Monoclinic WOI3 from first principles

WOI3 was built from WOBr3 (C2/m; itself a constructed crystal) by replacing Br by I.

How was it computed?
VASP relaxed the cell in r2SCAN+rVV10, with PBE PAW potentials (O, I, W_sv), a 520 eV cutoff, Gaussian smearing of 0.1 eV. That geometry also served for MS-PBEl (VASP). A copy was also relaxed with rev-vdW-DF2 (VASP).

Computing times, on virtual CPUs of a shared Intel Xeon server
Method | k-points | One run
r2SCAN+rVV10 (VASP) | 8×8×8 | 7.2 min on 16 CPUs
rev-vdW-DF2 (VASP) | 8×8×8 | 4.3 min on 16 CPUs
MS-PBEl (VASP) | 8×8×8 | 7.1 min on 16 CPUs
One run is the wall time to compute the 10-atom cell from scratch, at fixed geometry with those k-points, plus any analysis of its bands, orbitals and charges, which differs between methods.

The formation energy's elemental references include the I2 molecule. MS-PBEl is a meta-GGA “made simple”, meant for molecules on metals. The density of states is a broadened average over interpolated bands, and can be 20% or more from the value at the Fermi level itself.

Where are the atoms?
The crystal is monoclinic (C2/m). Its primitive cell in extended XYZ format, in Å:
10
Lattice="0 -3.7944 0 -7.1716 1.8972 -0.1898 -1.1461 1.8972 -10.9895" pbc="T T T"
O -0.532 -1.897 -2.018
O -7.785 1.897 -9.162
I -5.416 -1.897 -0.644
I -2.902 1.897 -10.535
I -2.056 -1.897 -6.691
I -6.261 1.897 -4.489
I -5.398 0 -7.9
I -2.92 0 -3.279
W -7.756 0 -9.079
W -0.562 0 -2.1

What does the calculation predict?
Property | r2SCAN+rVV10 | rev-vdW-DF2 | MS-PBEl
Formation energy (eV/atom) | −0.965 | −0.965 | n/a
Volume per atom (Å³) | 29.82 | 29.62 | n/a
Density of states at E_F (states/eV per atom) | 0.64 | 0.81 | 0.77

It has no band gap in r2SCAN+rVV10, and the states at the Fermi level are mainly W d and I p.